Relaxed point defects in ZrV2O7 (Pa-3)

Each is one defect in a periodic cell, named by the atoms that it adds and removes. Nearby atoms may have rearranged, and its site needn't be the most stable one. Unless it was free, the lattice is the bulk crystal's, which may come from another functional.

O in place of one Zr atom (O57V16Zr7, charge -2), loosely relaxed in r2SCAN:
80
Lattice="8.9144 8.9144 0 8.9144 0 -8.9144 0 8.9144 -8.9144" pbc="T T T"
O 16.354 17.1 -16.956
O 12.645 12.985 -15.966
O 12.629 10.665 -14.452
V 10.072 7.743 -14.445
V 12.307 12.319 -14.449
O 9.484 6.152 -14.093
O 10.662 12.528 -14.099
O 11.647 7.961 -13.757
O 8.933 8.962 -13.688
Zr 4.397 8.914 -13.309
Zr 8.951 13.362 -13.298
O 13.297 13.154 -13.245
O 15.947 14.105 -12.904
O 6.323 9.511 -12.819
O 8.277 11.489 -12.685
O 13.826 15.892 -12.68
V 7.973 9.817 -12.53
V 14.351 14.297 -12.386
O 3.609 9.524 -11.582
O 12.652 9.68 -11.645
O 9.819 13.689 -11.531
O 9.697 4.982 -11.407
O 8.363 9.297 -10.948
O 14.245 13.919 -10.74
O 9.581 16.003 -10.141
V 12.432 9.926 -9.988
V 9.989 14.468 -9.978
V 3.386 10.03 -9.928
V 9.918 5.304 -9.766
O 4.15 11.583 -9.68
O 12.742 11.556 -9.63
O 9.343 6.87 -9.454
O 10.857 9.504 -9.521
O 11.652 14.326 -9.471
O 11.578 5.237 -9.396
O 13.568 8.898 -9.107
Zr 8.912 8.895 -8.987
Zr 4.414 4.512 -8.914
O 4.18 8.777 -8.881
Zr 4.559 13.382 -8.907
O 9.02 4.075 -8.809
O 8.936 13.617 -8.767
O 6.967 8.369 -8.541
O 16.283 9.569 -8.467
O 6.297 3.523 -8.403
O 8.501 10.84 -8.386
O 6.378 12.651 -8.259
O 5.246 6.231 -8.16
O 14.19 6.403 -8.088
V 5.411 7.919 -7.995
V 14.534 8.028 -7.906
V 8.026 12.409 -7.898
V 7.818 3.284 -7.769
O 7.976 1.504 -7.417
O 1.262 7.946 -7.117
O 9.551 8.404 -7.07
O 3.693 3.972 -7.03
O 5.257 8.282 -6.357
O 14.094 8.502 -6.369
O 7.931 3.958 -6.252
O 8.268 12.589 -6.231
V 9.864 7.906 -5.467
V 3.539 3.516 -5.397
O 9.507 6.246 -5.282
O 4.07 1.922 -5.202
O 11.512 8.186 -5.116
O 1.93 3.617 -4.897
Zr 4.473 8.97 -4.562
Zr 0.031 4.366 -4.371
O 4.516 4.626 -4.41
O 8.874 8.823 -4.389
O 6.235 10.021 -4.415
O 7.168 5.325 -3.797
O 5.229 7.268 -3.615
V 7.715 9.95 -3.534
O 8.399 11.544 -3.46
V 5.558 5.628 -3.392
O 7.368 9.384 -2.07
O 5.305 5.207 -1.769
O 1.829 1.265 -0.677

O in place of one Zr atom (O57V16Zr7, charge -4), loosely relaxed in r2SCAN:
80
Lattice="8.9144 8.9144 0 8.9144 0 -8.9144 0 8.9144 -8.9144" pbc="T T T"
O 16.09 16.603 -16.844
O 17.395 16.673 -16.516
O 12.398 12.666 -16.169
V 12.208 12.209 -14.554
V 10.165 7.836 -14.419
O 12.593 10.575 -14.392
O 9.552 6.214 -14.256
O 10.59 12.411 -14.134
O 8.97 9.069 -13.714
O 13.258 13.202 -13.527
Zr 13.322 8.935 -13.353
O 11.512 7.946 -13.328
O 15.883 14.129 -12.96
O 6.342 9.457 -12.767
O 8.166 11.536 -12.678
O 13.739 15.868 -12.715
V 7.985 9.849 -12.523
V 14.252 14.268 -12.504
O 9.874 13.579 -11.625
O 9.573 5.118 -11.546
O 3.608 9.383 -11.533
O 12.643 9.741 -11.539
O 8.412 9.349 -10.935
O 14.034 13.811 -10.891
O 16.509 9.699 -10.79
O 9.62 15.954 -10.376
V 9.936 14.406 -10.104
V 3.378 10.101 -9.965
O 4.079 11.684 -9.981
V 9.89 5.381 -9.9
V 12.474 9.881 -9.859
O 11.573 5.316 -9.631
O 9.299 6.931 -9.481
O 10.9 9.398 -9.374
O 12.692 11.512 -9.438
O 11.523 14.206 -9.429
O 13.678 8.878 -9.09
Zr 8.918 8.908 -8.956
O 8.699 13.624 -9
O 9.112 4.166 -8.933
Zr 4.415 4.513 -8.92
Zr 13.361 4.486 -8.939
O 4.263 9.089 -8.741
O 6.266 3.777 -8.511
O 6.957 8.404 -8.409
O 8.491 10.874 -8.407
O 5.046 6.411 -8.335
O 6.235 12.523 -8.276
V 7.912 12.436 -8.01
O 13.761 6.219 -7.926
V 5.36 8.025 -7.922
V 7.827 3.44 -7.845
V 14.416 7.82 -7.807
O 8.002 1.858 -7.655
O 9.464 8.432 -6.999
O 3.79 4.074 -6.943
O 1.907 8.147 -6.94
O 8.221 12.741 -6.366
O 7.946 4.197 -6.288
O 14.061 8.466 -6.281
O 5.167 8.197 -6.236
V 9.829 7.958 -5.398
V 3.557 3.586 -5.336
O 9.615 6.28 -5.206
O 4.074 1.984 -5.118
O 11.457 8.342 -5.097
O 1.922 3.694 -4.93
Zr 8.888 4.447 -4.496
Zr 8.906 13.401 -4.509
Zr 4.408 0.027 -4.402
O 4.505 4.656 -4.272
O 8.799 8.803 -4.289
O 6.16 9.957 -4.161
O 7.196 5.422 -3.794
O 8.409 11.605 -3.671
O 5.208 7.281 -3.461
V 7.735 10.027 -3.439
V 5.6 5.651 -3.298
O 5.478 5.226 -1.671
O 1.819 1.316 -0.71

O in place of one Zr atom (O57V16Zr7, charge +1, atomic moments summing to 0.8 μB), loosely relaxed in r2SCAN:
80
Lattice="8.9144 8.9144 0 8.9144 0 -8.9144 0 8.9144 -8.9144" pbc="T T T"
O 16.356 16.834 -17.065
O 10.265 8.517 -16.015
O 12.615 12.844 -16.011
V 9.995 7.96 -14.385
V 12.368 12.355 -14.406
O 9.52 6.335 -14.327
O 12.901 10.758 -14.17
O 10.718 12.464 -14.034
O 11.541 8.187 -13.767
O 8.742 8.948 -13.646
Zr 8.948 13.339 -13.376
O 13.29 13.403 -13.329
Zr 13.221 17.814 -13.228
O 15.984 14.19 -12.924
O 6.173 9.679 -12.677
O 8.244 11.519 -12.632
O 13.896 15.994 -12.47
V 7.835 9.891 -12.425
V 14.392 14.378 -12.349
O 9.778 13.88 -11.668
O 3.358 9.433 -11.552
O 9.644 5.126 -11.545
O 12.666 9.508 -11.495
O 8.302 9.356 -10.887
O 14.295 13.847 -10.742
O 16.98 9.872 -10.557
V 9.97 14.499 -10.046
O 9.633 16.067 -10.045
V 9.862 5.352 -9.877
V 12.409 9.913 -9.87
V 3.188 9.997 -9.917
O 3.962 11.549 -9.774
O 12.721 11.552 -9.637
O 11.509 5.251 -9.493
O 11.614 14.262 -9.505
O 9.278 6.877 -9.428
O 10.847 9.475 -9.402
O 8.989 3.998 -9.006
Zr 4.46 13.303 -8.976
Zr 4.408 4.55 -8.933
Zr 8.849 8.923 -8.918
O 13.625 9 -8.878
O 8.837 13.634 -8.938
O 4.045 8.854 -8.792
O 6.876 8.434 -8.51
O 6.356 3.587 -8.392
O 8.481 10.872 -8.359
O 6.304 12.608 -8.358
O 8.176 0.131 -8.157
O 5.121 6.327 -8.144
O 14.023 6.357 -8.083
V 7.886 3.136 -7.976
V 7.957 12.46 -7.997
V 5.324 8.006 -7.946
V 14.454 7.928 -7.802
O 7.48 1.173 -7.691
O 3.787 3.916 -7.056
O 9.484 8.498 -6.977
O 8.151 3.644 -6.425
O 5.227 8.393 -6.279
O 8.188 12.797 -6.34
O 14.185 8.338 -6.22
V 3.48 3.427 -5.462
V 9.885 7.849 -5.462
O 9.424 6.216 -5.431
O 3.837 1.778 -5.266
O 11.552 7.988 -5.18
O 1.868 3.738 -5.06
Zr 0.025 4.537 -4.539
O 4.483 4.381 -4.364
Zr 4.566 8.957 -4.424
O 9.036 8.762 -4.182
O 7.105 5.254 -3.972
O 8.524 11.533 -3.771
O 5.046 7.09 -3.701
O 6.408 9.727 -3.748
V 5.511 5.474 -3.444
V 8.042 9.974 -3.378
O 5.347 5.117 -1.795
O 1.617 1.285 -0.648

O in place of one Zr atom (O57V16Zr7, charge -1, atomic moments summing to 0.9 μB), loosely relaxed in r2SCAN:
80
Lattice="8.9144 8.9144 0 8.9144 0 -8.9144 0 8.9144 -8.9144" pbc="T T T"
O 12.578 12.947 -16.015
V 12.304 12.321 -14.463
V 10.045 7.76 -14.445
O 12.68 10.678 -14.428
O 9.46 6.152 -14.12
O 10.665 12.505 -14.061
O 11.626 7.994 -13.771
O 8.89 8.983 -13.721
O 13.317 13.191 -13.309
Zr 8.958 13.375 -13.276
Zr 13.276 17.812 -13.267
O 15.965 14.084 -12.857
O 6.293 9.504 -12.801
O 8.226 11.509 -12.715
O 13.838 15.89 -12.655
V 7.945 9.833 -12.542
V 14.355 14.29 -12.382
O 3.513 9.425 -11.552
O 12.65 9.681 -11.615
O 9.768 4.998 -11.464
O 9.777 13.715 -11.501
O 8.373 9.328 -10.966
O 14.193 13.882 -10.746
O 9.57 16.02 -10.09
V 12.421 9.92 -9.967
V 3.317 9.974 -9.905
V 9.951 14.481 -9.937
V 9.994 5.389 -9.846
O 4.073 11.545 -9.725
O 12.769 11.53 -9.577
O 11.644 5.334 -9.46
O 9.36 6.923 -9.541
O 10.854 9.509 -9.509
O 11.615 14.312 -9.413
O 13.54 8.823 -9.058
Zr 8.878 8.923 -8.996
Zr 4.393 4.531 -8.902
Zr 4.545 13.303 -8.941
O 9.109 4.151 -8.848
O 4.123 8.769 -8.814
O 8.855 13.671 -8.739
O 6.931 8.402 -8.576
O 6.383 3.571 -8.459
O 16.271 9.697 -8.477
O 8.529 10.87 -8.412
O 5.241 6.24 -8.159
O 16.307 8.38 -8.153
O 6.337 12.566 -8.249
O 14.231 6.304 -8.048
V 5.4 7.928 -7.977
V 7.91 3.377 -7.861
V 14.46 7.934 -7.895
V 7.995 12.409 -7.895
O 8.157 1.478 -7.616
O 1.205 7.986 -7.113
O 9.507 8.388 -7.09
O 3.764 3.962 -7.001
O 14.098 8.426 -6.358
O 7.991 3.939 -6.314
O 5.29 8.28 -6.33
O 8.231 12.566 -6.223
V 9.864 7.902 -5.49
V 3.557 3.504 -5.373
O 9.521 6.241 -5.287
O 4.084 1.908 -5.164
O 11.521 8.181 -5.176
O 1.932 3.607 -4.927
Zr 4.476 8.959 -4.548
Zr 0.038 4.372 -4.405
O 4.497 4.614 -4.352
O 8.906 8.825 -4.385
O 6.263 9.954 -4.278
O 7.161 5.361 -3.864
O 5.177 7.253 -3.557
V 7.778 9.934 -3.468
V 5.564 5.621 -3.37
O 8.431 11.529 -3.433
O 7.523 9.357 -1.968
O 5.393 5.159 -1.744
O 1.769 1.217 -0.63

O in place of one Zr atom (O57V16Zr7, charge -3, atomic moments summing to 0.8 μB), loosely relaxed in r2SCAN:
80
Lattice="8.9144 8.9144 0 8.9144 0 -8.9144 0 8.9144 -8.9144" pbc="T T T"
O 16.35 16.126 -16.613
O 12.474 12.774 -16.112
V 10.071 7.844 -14.464
V 12.291 12.268 -14.508
O 12.683 10.635 -14.377
O 9.479 6.224 -14.276
O 10.686 12.473 -14.044
O 11.616 8.002 -13.695
O 8.887 9.005 -13.68
O 13.351 13.225 -13.465
O 15.949 14.198 -12.945
O 6.295 9.543 -12.716
O 8.232 11.53 -12.664
O 13.784 15.911 -12.668
V 7.961 9.863 -12.494
V 14.331 14.314 -12.461
O 3.518 9.407 -11.573
O 9.826 13.663 -11.576
O 9.658 5.171 -11.536
O 12.682 9.612 -11.53
O 8.411 9.352 -10.925
O 16.512 9.644 -10.811
O 14.167 13.843 -10.847
O 9.657 15.985 -10.203
V 9.995 14.427 -10.033
V 9.915 5.403 -9.874
V 12.479 9.87 -9.866
V 3.338 10.036 -9.95
O 4.098 11.604 -9.881
O 11.594 5.302 -9.558
O 12.718 11.516 -9.549
O 11.62 14.227 -9.459
O 9.332 6.952 -9.444
O 10.9 9.441 -9.385
O 9.083 4.183 -8.968
O 13.645 8.905 -8.964
Zr 4.479 4.482 -8.923
Zr 8.911 8.929 -8.95
O 8.818 13.651 -8.861
O 4.158 8.936 -8.769
O 16.29 8.226 -8.535
O 6.933 8.438 -8.512
O 6.267 3.651 -8.429
O 8.477 10.895 -8.418
O 5.14 6.342 -8.27
O 6.284 12.646 -8.24
O 13.807 6.326 -8.009
V 5.379 7.989 -7.957
V 7.956 12.455 -7.951
V 7.874 3.377 -7.845
V 14.516 7.831 -7.812
O 8.13 1.798 -7.706
O 1.311 8.187 -7.107
O 3.736 4.049 -6.988
O 9.437 8.484 -6.987
O 8.036 4.094 -6.276
O 5.249 8.238 -6.284
O 14.24 8.425 -6.291
O 8.248 12.675 -6.294
V 3.553 3.543 -5.385
V 9.887 7.969 -5.421
O 4.073 1.933 -5.205
O 9.595 6.306 -5.229
O 11.56 8.263 -5.219
O 1.937 3.674 -4.911
Zr 0.032 4.476 -4.456
Zr 8.928 4.462 -4.48
Zr 4.488 8.948 -4.475
Zr 4.398 0.031 -4.372
O 4.526 4.6 -4.335
O 8.976 8.856 -4.248
O 6.272 9.925 -4.229
O 7.189 5.402 -3.829
O 8.42 11.639 -3.569
O 5.188 7.24 -3.516
V 7.81 10.021 -3.44
V 5.589 5.611 -3.348
O 5.45 5.182 -1.714
O 1.793 1.301 -0.683
Zr 4.465 4.431 -0.053

O in place of one Zr atom (O57V16Zr7, charge +3, atomic moments summing to 2.5 μB), loosely relaxed in r2SCAN:
80
Lattice="8.9144 8.9144 0 8.9144 0 -8.9144 0 8.9144 -8.9144" pbc="T T T"
O 12.588 12.75 -15.988
V 10.123 7.914 -14.33
V 12.443 12.373 -14.33
O 9.599 6.314 -14.135
O 13.105 10.84 -13.988
O 10.812 12.473 -13.852
O 11.708 8.222 -13.82
O 8.919 9.037 -13.707
Zr 4.453 8.901 -13.354
Zr 8.982 13.331 -13.359
O 13.345 13.564 -13.4
O 6.288 9.737 -12.884
O 16.019 14.168 -12.798
V 7.935 9.898 -12.49
O 8.387 11.53 -12.517
O 14.009 16.083 -12.425
V 14.415 14.437 -12.304
O 3.453 9.424 -11.555
O 9.676 14.119 -11.57
O 9.686 4.981 -11.51
O 12.688 9.504 -11.497
O 8.234 9.256 -10.953
O 14.182 13.884 -10.713
V 3.031 9.956 -10.029
V 9.832 5.328 -9.869
V 12.318 9.947 -9.904
V 9.87 14.515 -9.934
O 3.606 11.514 -9.794
O 9.766 16.211 -9.742
O 12.705 11.575 -9.634
O 9.19 6.854 -9.528
O 10.718 9.57 -9.545
O 11.466 5.259 -9.401
O 11.457 14.21 -9.428
O 8.924 3.987 -8.975
Zr 8.772 8.884 -8.994
Zr 4.366 4.554 -8.892
O 8.718 13.622 -8.928
O 3.864 8.963 -8.844
O 13.412 8.957 -8.832
O 6.752 8.44 -8.562
O 16.273 8.078 -8.322
O 8.41 10.826 -8.327
O 6.213 12.503 -8.35
O 8.033 0.331 -8.188
O 6.296 3.883 -8.182
O 14.031 6.313 -8.184
O 4.887 6.438 -8.151
O 7.174 1.383 -7.996
V 5.201 8.093 -7.961
V 7.866 12.396 -7.962
V 7.799 3.273 -7.887
V 14.388 7.91 -7.894
O 9.622 8.338 -7.163
O 3.656 3.897 -7.076
O 1.497 8.217 -7.083
O 8.236 3.616 -6.325
O 14.26 8.27 -6.279
O 5.19 8.497 -6.303
O 8.113 12.759 -6.31
V 10.011 7.816 -5.605
V 3.44 3.423 -5.463
O 9.505 6.208 -5.388
O 3.891 1.792 -5.254
O 11.662 7.986 -5.248
O 1.825 3.633 -5.014
O 9.141 8.909 -4.478
Zr 8.926 13.41 -4.517
O 4.444 4.455 -4.445
Zr 4.766 8.988 -4.327
O 7.109 5.164 -3.942
O 5.121 7.074 -3.65
O 8.498 11.482 -3.632
V 5.507 5.429 -3.44
O 6.639 9.493 -3.442
V 8.289 9.87 -3.321
O 5.259 4.961 -1.818
O 9.061 9.487 -1.666
O 1.173 1.276 -1.072
Zr 4.394 4.389 -0.024

O in place of one V atom (O57V15Zr8, charge +1), loosely relaxed in r2SCAN:
80
Lattice="8.9144 8.9144 0 8.9144 0 -8.9144 0 8.9144 -8.9144" pbc="T T T"
O 9.812 8.324 -16.035
O 11.785 13.185 -15.908
O 11.958 12.27 -14.998
V 9.886 7.888 -14.39
O 9.553 6.248 -14.221
O 11.123 12.265 -14.03
O 11.413 8.256 -13.729
O 8.655 8.806 -13.509
Zr 4.51 8.982 -13.339
Zr 17.769 13.38 -13.346
Zr 13.321 8.894 -13.212
O 13.346 13.627 -13.249
O 16.01 14.187 -12.834
O 6.253 10.002 -12.729
O 8.629 11.49 -12.658
O 13.974 16.201 -12.463
V 7.913 9.959 -12.399
V 14.359 14.484 -12.321
O 9.773 5.08 -11.562
O 9.885 13.847 -11.584
O 12.58 9.637 -11.501
O 8.177 9.473 -10.791
O 14.159 13.973 -10.646
V 3.311 10.041 -10.014
V 9.951 14.349 -9.95
V 9.922 5.474 -9.932
V 12.39 9.903 -9.816
O 9.54 15.991 -9.826
O 9.343 7.046 -9.652
O 11.567 5.381 -9.477
O 1.719 9.782 -9.545
O 12.864 11.479 -9.472
O 3.789 11.608 -9.526
O 10.767 9.691 -9.407
O 11.512 14.117 -9.363
O 4.34 8.814 -9.206
O 9.002 4.29 -8.991
O 8.769 13.418 -9.012
Zr 4.514 4.463 -8.905
Zr 13.379 4.551 -8.944
O 13.391 8.776 -8.915
Zr 8.903 8.941 -8.915
Zr 8.879 17.734 -8.909
O 16.016 7.882 -8.352
O 6.979 8.3 -8.329
O 6.343 3.719 -8.2
O 8.32 10.786 -8.162
O 6.153 12.558 -8.223
O 8.253 1.713 -8.08
O 5.087 6.354 -8.081
V 5.355 7.984 -8.079
V 7.968 3.371 -7.89
V 7.835 12.388 -7.913
O 13.839 6.216 -7.827
V 14.411 7.825 -7.808
O 9.651 8.37 -7.057
O 3.673 4.12 -6.98
O 4.846 8.442 -6.387
O 8.389 3.829 -6.299
O 8.147 12.814 -6.318
O 14.323 8.445 -6.249
O 4.567 9.841 -6.163
O 3.898 1.836 -5.451
V 3.418 3.446 -5.458
V 9.967 7.912 -5.453
O 9.619 6.243 -5.253
O 11.583 8.187 -5.069
O 1.808 3.598 -4.977
Zr 8.926 4.505 -4.437
O 8.929 8.853 -4.377
O 4.476 4.329 -4.258
O 7.128 5.181 -3.886
O 6.268 9.683 -3.899
O 5.037 7.023 -3.789
O 8.339 11.521 -3.603
V 5.491 5.426 -3.422
V 7.884 9.905 -3.408
O 3.502 0.886 -2.753
O 8.017 9.443 -1.785
O 5.332 5.146 -1.736

O in place of one V atom (O57V15Zr8, charge +3, atomic moments summing to 1.6 μB), loosely relaxed in r2SCAN:
80
Lattice="8.9144 8.9144 0 8.9144 0 -8.9144 0 8.9144 -8.9144" pbc="T T T"
O 9.709 8.316 -16.073
O 11.687 13.258 -15.878
O 11.869 12.365 -14.973
V 9.965 7.879 -14.459
O 9.66 6.233 -14.241
O 11.586 8.288 -14.007
O 11.009 12.281 -14.028
O 8.855 8.786 -13.437
O 13.612 13.447 -13.32
Zr 13.288 8.859 -13.048
O 6.328 9.844 -12.75
O 16.02 14.257 -12.846
O 8.574 11.502 -12.708
O 13.914 16.154 -12.459
V 7.984 9.932 -12.407
V 14.463 14.548 -12.24
O 9.72 5.115 -11.586
O 9.82 13.806 -11.586
O 12.4 9.563 -11.449
O 8.251 9.527 -10.778
O 14.231 14.064 -10.612
V 9.929 5.502 -9.952
V 3.3 10.028 -9.989
V 9.895 14.278 -9.946
V 12.352 9.938 -9.76
O 9.444 15.905 -9.792
O 9.465 7.112 -9.685
O 1.704 9.658 -9.63
O 11.576 5.329 -9.535
O 12.962 11.491 -9.547
O 3.68 11.575 -9.384
O 11.488 14.059 -9.404
O 10.751 9.892 -9.249
O 4.381 8.844 -9.146
O 8.953 4.382 -9.004
O 8.741 13.292 -9.015
Zr 4.472 4.461 -8.876
Zr 13.372 4.523 -8.941
O 13.303 8.778 -8.865
Zr 8.945 8.966 -8.911
O 7.026 8.098 -8.474
O 15.94 7.909 -8.372
O 8.259 1.752 -8.187
O 6.315 3.754 -8.2
V 5.419 7.956 -8.113
O 6.106 12.527 -8.144
O 4.988 6.367 -8.013
O 8.182 10.694 -8.049
V 7.949 3.398 -7.929
V 7.788 12.335 -7.873
O 13.786 6.195 -7.834
V 14.352 7.808 -7.797
O 9.659 8.324 -7.065
O 3.653 4.12 -6.987
O 8.38 3.829 -6.331
O 5.189 8.596 -6.307
O 8.132 12.829 -6.294
O 14.273 8.396 -6.224
O 4.663 9.824 -6.228
O 4.031 1.886 -5.446
V 3.468 3.467 -5.449
V 9.952 7.916 -5.449
O 9.683 6.234 -5.233
O 1.844 3.526 -4.967
O 11.543 8.288 -5.016
Zr 0.065 4.429 -4.477
Zr 8.881 4.519 -4.465
O 8.803 8.833 -4.456
Zr 4.499 0.114 -4.434
O 4.452 4.436 -4.278
O 7.093 5.268 -3.935
O 6.166 9.805 -3.947
O 5.007 7.076 -3.553
O 8.338 11.529 -3.644
V 7.82 9.927 -3.474
V 5.499 5.444 -3.366
O 3.607 0.962 -2.722
O 7.958 9.423 -1.867
O 5.411 5.006 -1.72
Zr 8.806 8.804 -0.064

O in place of one V atom (O57V15Zr8, charge -1), loosely relaxed in r2SCAN:
80
Lattice="8.9144 8.9144 0 8.9144 0 -8.9144 0 8.9144 -8.9144" pbc="T T T"
Zr 13.159 13.308 -17.581
O 12.083 12.733 -16.189
O 9.78 8.369 -16.059
V 9.928 7.89 -14.436
O 12.641 10.808 -14.42
O 9.467 6.278 -14.288
O 11.964 11.916 -14.303
O 11.537 8.061 -13.899
O 10.714 11.728 -13.937
Zr 4.488 8.903 -13.389
O 8.863 8.883 -13.427
Zr 17.796 13.374 -13.396
Zr 13.342 8.877 -13.295
Zr 8.907 13.384 -13.34
O 13.513 13.469 -13.148
O 6.284 9.856 -12.851
O 16.119 14.169 -12.714
O 14.006 16.109 -12.605
O 8.444 11.541 -12.546
V 7.898 9.936 -12.386
V 14.442 14.438 -12.271
O 9.832 5.022 -11.624
O 3.61 9.466 -11.583
O 12.483 9.696 -11.617
O 9.914 13.856 -11.597
O 8.058 9.454 -10.771
O 14.184 14.061 -10.573
V 9.964 5.511 -10.012
V 3.403 10.008 -9.996
V 9.923 14.349 -9.961
V 12.35 9.958 -9.928
O 3.857 11.627 -9.911
O 9.382 7.101 -9.824
O 9.512 15.994 -9.83
O 11.59 5.468 -9.587
O 12.85 11.528 -9.552
O 10.734 9.731 -9.459
O 1.773 9.793 -9.544
O 11.465 14.107 -9.324
O 13.38 8.8 -9.088
O 8.731 13.397 -9.066
O 9.025 4.404 -8.98
Zr 4.498 4.529 -8.862
Zr 8.876 8.901 -8.941
O 4.44 9.036 -8.923
O 16.028 8.012 -8.384
O 6.369 3.783 -8.273
O 7.045 8.129 -8.312
O 8.284 1.794 -8.169
O 8.308 10.742 -8.168
O 6.154 12.485 -8.245
O 13.909 6.26 -7.965
O 4.903 6.407 -7.996
V 7.988 3.446 -7.922
V 14.387 7.87 -7.939
V 5.409 8.012 -7.87
V 7.81 12.354 -7.947
O 9.695 8.268 -7.137
O 3.763 3.999 -6.96
O 14.17 8.491 -6.379
O 8.132 12.817 -6.352
O 8.29 3.849 -6.291
O 5.203 8.537 -6.26
V 9.936 7.838 -5.515
V 3.492 3.502 -5.371
O 9.668 6.165 -5.302
O 3.931 1.885 -5.228
O 11.515 8.203 -5.074
O 1.854 3.667 -5.014
O 8.795 8.753 -4.515
O 4.488 4.505 -4.257
O 6.226 9.828 -3.935
O 7.186 5.278 -3.838
O 8.437 11.463 -3.718
O 5.07 7.183 -3.551
V 7.868 9.889 -3.503
V 5.538 5.524 -3.306
O 8.044 9.43 -1.88
O 5.377 5.126 -1.722
Zr 8.911 8.89 -0.056

O in place of one V atom (O57V15Zr8, charge -3), loosely relaxed in r2SCAN:
80
Lattice="8.9144 8.9144 0 8.9144 0 -8.9144 0 8.9144 -8.9144" pbc="T T T"
Zr 13.302 13.418 -17.657
O 12.592 13.188 -16.062
O 9.783 8.318 -16.024
O 11.109 10.995 -14.625
V 9.935 7.921 -14.373
O 9.333 6.355 -14.136
O 12.323 10.577 -14.014
O 11.552 7.936 -13.896
O 10.589 12.082 -13.889
O 8.975 9.04 -13.384
Zr 13.314 8.99 -13.354
Zr 9.1 13.259 -13.369
Zr 17.729 13.377 -13.413
Zr 13.384 17.785 -13.354
O 6.299 9.8 -12.903
O 15.885 13.939 -12.947
O 13.164 13.453 -12.727
O 13.973 16.078 -12.528
V 7.881 9.962 -12.329
O 8.293 11.597 -12.331
V 14.349 14.389 -12.193
O 9.988 14.011 -11.635
O 9.506 4.997 -11.533
O 3.707 9.552 -11.545
O 12.575 9.411 -11.428
O 8.006 9.361 -10.744
O 5.551 5.259 -10.447
V 9.885 5.486 -9.96
V 10.064 14.447 -10.003
V 3.524 9.903 -9.899
V 12.316 10.097 -9.912
O 12.731 11.743 -9.883
O 9.586 7.157 -9.785
O 9.433 16.011 -9.778
O 11.503 5.183 -9.702
O 4.029 11.466 -9.613
O 1.879 9.717 -9.485
O 10.689 9.865 -9.453
O 11.664 14.412 -9.451
O 9.108 13.28 -9.092
O 4.512 8.747 -8.976
Zr 4.53 4.533 -8.891
Zr 0.058 8.94 -8.92
Zr 8.914 8.898 -8.924
O 8.869 4.578 -8.815
O 13.391 9.286 -8.777
O 13.902 6.553 -8.419
O 6.416 12.768 -8.408
O 6.267 3.542 -8.281
O 7.151 7.985 -8.284
O 16.035 8.262 -8.321
O 8.23 10.702 -8.192
O 8.467 1.868 -8.114
V 7.992 12.383 -8.029
V 14.382 8.072 -7.946
V 7.91 3.449 -7.85
O 5.034 6.25 -7.769
V 5.518 7.874 -7.818
O 3.57 3.827 -7.151
O 9.759 8.356 -7.1
O 8.309 12.822 -6.428
O 14.14 8.296 -6.28
O 5.304 8.578 -6.296
O 8.067 3.827 -6.218
V 3.458 3.455 -5.492
V 9.918 7.81 -5.494
O 9.624 6.151 -5.402
O 3.827 1.814 -5.268
O 1.891 3.799 -4.942
O 11.471 8.152 -4.931
O 4.629 4.437 -4.615
O 8.728 8.663 -4.482
O 7.277 5.282 -3.94
O 5.093 7.128 -3.788
O 6.227 9.832 -3.844
O 8.487 11.407 -3.823
V 5.614 5.498 -3.555
V 7.884 9.868 -3.488
O 5.346 5.056 -1.988
O 8.142 9.513 -1.846

O in place of one V atom (O57V15Zr8, charge +2, atomic moments summing to 0.8 μB), loosely relaxed in r2SCAN:
80
Lattice="8.9144 8.9144 0 8.9144 0 -8.9144 0 8.9144 -8.9144" pbc="T T T"
O 9.731 8.335 -16.075
O 11.766 13.263 -15.859
O 11.965 12.39 -14.927
V 9.967 7.889 -14.459
O 9.632 6.254 -14.253
O 11.596 8.27 -13.995
O 11.093 12.313 -13.994
O 8.851 8.794 -13.444
Zr 17.784 13.398 -13.362
Zr 4.511 8.981 -13.332
O 13.366 13.545 -13.171
Zr 13.3 8.832 -13.038
O 6.331 9.899 -12.782
O 16.021 14.203 -12.838
O 8.615 11.496 -12.7
O 13.929 16.17 -12.501
V 7.978 9.941 -12.414
V 14.375 14.477 -12.301
O 9.795 5.1 -11.593
O 9.817 13.829 -11.581
O 12.4 9.534 -11.448
O 8.221 9.522 -10.783
O 14.191 14.061 -10.599
V 9.96 5.516 -9.969
V 3.306 10.035 -9.983
V 9.891 14.29 -9.94
V 12.352 9.925 -9.763
O 9.453 15.924 -9.78
O 9.474 7.127 -9.729
O 1.703 9.688 -9.63
O 12.97 11.469 -9.553
O 11.601 5.37 -9.511
O 3.694 11.589 -9.402
O 11.468 14.057 -9.382
O 10.747 9.886 -9.255
O 4.372 8.851 -9.12
O 8.982 4.402 -9.015
O 8.722 13.299 -9.029
Zr 4.487 4.463 -8.913
Zr 13.374 4.53 -8.911
O 13.308 8.76 -8.882
Zr 8.943 8.958 -8.928
O 7.028 8.076 -8.474
O 15.963 7.928 -8.37
O 8.273 1.77 -8.192
O 6.341 3.769 -8.214
V 5.419 7.944 -8.111
O 8.177 10.682 -8.072
O 6.102 12.518 -8.132
O 4.973 6.363 -7.992
V 7.97 3.421 -7.94
V 7.791 12.326 -7.883
O 13.833 6.202 -7.82
V 14.372 7.82 -7.8
O 9.65 8.315 -7.084
O 3.655 4.078 -7.006
O 8.391 3.84 -6.336
O 5.197 8.588 -6.301
O 8.156 12.803 -6.315
O 14.284 8.438 -6.246
O 4.674 9.813 -6.223
V 3.415 3.454 -5.46
V 9.946 7.915 -5.462
O 3.936 1.861 -5.41
O 9.647 6.241 -5.239
O 1.802 3.579 -4.99
O 11.533 8.27 -5.032
Zr 8.914 4.508 -4.466
O 8.803 8.84 -4.467
O 4.438 4.42 -4.283
O 7.096 5.197 -3.927
O 6.164 9.8 -3.946
O 5.036 7.051 -3.563
O 8.345 11.518 -3.633
V 7.823 9.925 -3.474
V 5.496 5.4 -3.372
O 3.615 0.938 -2.705
O 7.963 9.414 -1.868
O 5.393 4.983 -1.719
Zr 8.818 8.824 -0.062
